Relaxed point defects in Ti11O33H2Ca12 (P1)

Each is one defect in a periodic cell, named by the atoms that it adds and removes. Nearby atoms may have rearranged, and its site needn't be the most stable one. Unless it was free, the lattice is the bulk crystal's, which may come from another functional.

One Ti vacancy (Ca48H8O132Ti43), relaxed in r2SCAN+U:
231
Lattice="0.0001 0.0201 10.9398 -10.7266 0.0928 16.4096 0.1346 -23.1047 -0.0425" pbc="T T T"
H 0.066 -12.327 0.011
Ca -0.022 -9.426 2.51
Ca -0.06 -1.919 2.509
Ca -0.017 -5.708 2.945
H 0.013 -11.488 3.609
O -0.932 -15.691 3.835
O -0.962 -18.962 3.854
O -1.138 -7.914 3.874
O -1.15 -3.488 3.902
O -1.125 -0.303 3.891
Ca -2.471 -17.37 5.171
Ca -2.732 -9.443 5.182
Ca -2.66 -1.887 5.241
O -0.291 -21.184 5.324
O -0.182 -13.363 5.357
Ti -0.09 -7.56 5.448
O -0.465 -5.731 5.367
Ti -0.025 -3.778 5.487
Ti -0.007 -0.005 5.474
Ca -2.605 -21.18 5.673
Ca -2.489 -13.647 5.688
Ca -2.793 -5.692 5.722
O -1.388 -15.743 6.542
O -1.394 -18.942 6.578
O -1.639 -7.914 6.602
O -1.591 -3.479 6.621
O -1.567 -0.293 6.62
O -4.115 -22.753 7.015
O -4.092 -19.547 7.02
O -4.105 -15.123 7.02
O -4.33 -7.332 7.105
O -4.289 -4.089 7.067
H -0.005 -11.601 7.291
O -2.121 -13.589 8.029
Ca -0.061 -9.393 7.981
Ca -0.056 -1.903 7.995
O -2.128 -21.166 8.055
O -2.319 -5.668 8.106
Ti -2.535 -19.237 8.166
Ti -2.511 -15.347 8.176
Ti -2.748 -7.692 8.187
Ti -2.696 -3.818 8.223
Ti -2.692 0.019 8.21
O -2.915 -17.36 8.288
O -3.126 -1.864 8.323
Ca -5.177 -21.158 8.39
Ca -5.26 -13.573 8.381
O -3.063 -9.463 8.382
Ca -5.365 -5.673 8.447
Ca 0.006 -5.734 8.471
O -0.952 -18.94 9.326
O -0.917 -15.652 9.324
H -5.834 -11.304 9.332
O -1.138 -7.858 9.346
O -1.157 -3.464 9.369
O -1.127 -0.285 9.358
O -3.677 -22.75 9.757
O -3.648 -19.556 9.767
O -3.638 -15.118 9.759
O -3.844 -4.098 9.812
O -3.853 -7.335 9.867
Ca -2.468 -17.382 10.664
O -0.07 -13.216 10.657
Ca -2.701 -9.387 10.71
Ca -2.643 -1.879 10.707
O -0.293 -21.172 10.791
O -5.643 -21.134 10.788
O -5.519 -13.351 10.78
O -3.258 -11.618 10.781
O -5.834 -5.697 10.85
Ti -5.226 -19.275 10.895
Ti -5.142 -15.461 10.923
Ti -4.988 -11.516 10.917
Ti -0.032 -7.695 10.925
Ti -5.434 -7.546 10.946
O -0.445 -5.668 10.86
Ti -5.367 0.036 10.943
O -4.779 -17.3 11.005
Ti -5.386 -3.752 10.958
Ti -0.043 -3.838 10.959
Ca -2.602 -21.181 11.145
Ca -2.37 -13.666 11.05
O -5.121 -9.622 11.1
O -4.96 -1.862 11.06
Ca -2.748 -5.695 11.19
O -6.759 -18.91 12.044
O -1.383 -18.941 12.049
O -6.754 -15.694 12.003
O -1.369 -15.729 11.98
O -6.995 -7.904 12.1
O -1.644 -7.833 12.079
O -6.954 -3.45 12.089
O -1.591 -3.458 12.104
O -1.57 -0.279 12.092
O -6.928 -0.247 12.085
O -4.116 -22.739 12.484
O -4.095 -19.54 12.487
O -4.111 -15.084 12.488
O -4.291 -4.081 12.54
H -5.424 -11.589 12.642
O -4.339 -7.327 12.566
Ca -5.23 -17.336 13.413
O -2.056 -13.574 13.404
O -2.131 -21.158 13.528
O -7.486 -21.13 13.517
O -7.523 -13.551 13.512
Ca -5.362 -9.441 13.49
Ca -5.438 -1.863 13.458
Ti -7.905 -19.203 13.632
Ti -2.538 -19.225 13.628
Ti -7.851 -15.326 13.645
Ti -2.504 -15.309 13.626
Ti -2.745 -7.681 13.647
O -7.694 -5.65 13.572
O -2.334 -5.653 13.596
O -8.299 -17.335 13.743
O -2.907 -17.346 13.72
Ti -8.111 -7.696 13.676
Ti -8.07 -3.794 13.693
Ti -2.71 -3.803 13.69
Ti -2.69 0.03 13.677
Ti -8.053 0.061 13.678
O -3.076 -9.459 13.778
O -3.129 -1.853 13.799
O -8.47 -1.826 13.784
Ca -5.179 -21.148 13.867
Ca -5.262 -13.516 13.857
O -8.548 -9.441 13.87
Ca -5.375 -5.67 13.918
H -5.795 -11.316 14.749
O -6.323 -18.908 14.789
O -6.29 -15.668 14.765
O -6.513 -7.911 14.839
O -6.513 -3.457 14.833
O -6.49 -0.24 14.829
O -9.042 -22.704 15.221
O -3.678 -22.74 15.23
O -9.012 -19.536 15.233
O -3.649 -19.536 15.232
O -8.997 -15.096 15.221
O -3.618 -15.094 15.215
O -3.85 -7.328 15.323
O -9.205 -7.246 15.317
O -3.845 -4.071 15.285
O -9.198 -4.029 15.278
Ca -7.783 -17.339 16.11
O -3.38 -11.622 16.185
Ca -8.168 -9.402 16.19
Ca -8.012 -1.852 16.175
O -5.636 -21.124 16.266
O -5.511 -13.406 16.253
O -5.818 -5.686 16.316
Ti -10.586 -19.284 16.368
Ti -5.214 -19.255 16.369
Ti -10.479 -15.521 16.381
Ti -5.158 -15.428 16.372
Ti -5.128 -11.497 16.437
Ti -5.431 -7.575 16.404
Ti -5.392 -3.757 16.43
Ti -10.719 0.042 16.413
Ti -5.367 0.046 16.413
O -10.102 -17.288 16.481
O -4.785 -17.295 16.465
O -4.975 -1.85 16.526
O -10.32 -1.802 16.527
Ca -7.947 -21.141 16.615
Ca -7.819 -13.605 16.569
O -5.061 -9.567 16.577
O -10.505 -9.462 16.559
Ca -8.144 -5.641 16.667
O -7.333 -11.368 16.961
O -6.756 -18.9 17.521
O -6.764 -15.671 17.465
O -6.997 -7.869 17.551
O -6.956 -3.441 17.565
O -6.936 -0.235 17.558
O -9.473 -15.039 17.93
H -7.466 -11.438 17.917
O -9.475 -22.694 17.956
O -9.457 -19.518 17.958
O -9.678 -7.256 18.041
O -9.643 -4.018 18.017
H -5.056 -11.606 18.239
Ca -10.621 -17.309 18.897
Ca -5.235 -17.31 18.874
O -7.523 -13.52 18.949
Ca -5.433 -1.85 18.922
O -7.485 -21.115 19.004
Ca -5.344 -9.422 18.961
Ti -7.904 -19.184 19.1
Ti -7.859 -15.296 19.102
Ti -8.103 -7.652 19.109
O -7.679 -5.629 19.069
Ti -8.056 0.075 19.149
O -8.303 -17.307 19.21
Ti -8.067 -3.771 19.165
Ca -10.547 -21.115 19.334
O -8.498 -9.42 19.269
O -8.473 -1.813 19.274
Ca -10.579 -13.618 19.377
O -6.309 -15.625 20.244
O -6.322 -18.881 20.26
O -6.51 -7.896 20.315
O -6.508 -3.432 20.31
O -6.486 -0.233 20.302
O -9.046 -22.697 20.697
O -9.017 -19.508 20.704
O -9.025 -15.048 20.683
O -9.213 -7.305 20.811
O -9.209 -4.04 20.754
Ca -7.815 -17.319 21.587
Ca -8.066 -9.326 21.584
Ca -8.004 -1.827 21.652
Ti -10.589 -19.238 21.839
O -10.14 -17.266 21.93
Ti -10.527 -15.45 21.86
Ti -10.316 -11.475 21.87
O -8.59 -11.55 21.869
O -10.604 -9.625 21.968
O -10.317 -1.812 22.003
Ca -7.955 -21.124 22.077
Ca -7.788 -13.652 22.067
Ca -8.147 -5.638 22.136
O -9.479 -22.693 23.422
O -9.464 -19.502 23.425
O -9.46 -15.081 23.407
O -9.706 -7.327 23.49
O -9.658 -4.042 23.478
Ca -10.613 -17.29 24.347
Ca -10.586 -13.574 24.737
Ca -10.544 -21.113 24.803
